Relaxed crystal structures

Ta6W5Ru (Immm), relaxed in r2SCAN:
{"group": "Immm", "cell": {"a": 4.549, "b": 6.427, "c": 13.631}, "sites": [["Ta", "4g", 0, 0.2509, 0], ["Ta", "8l", 0, 0.2495, 0.334], ["W", "2b", 0, 0.5, 0.5], ["W", "4i", 0, 0, 0.1662], ["W", "4j", 0.5, 0, 0.3333], ["Ru", "2c", 0.5, 0.5, 0]]}
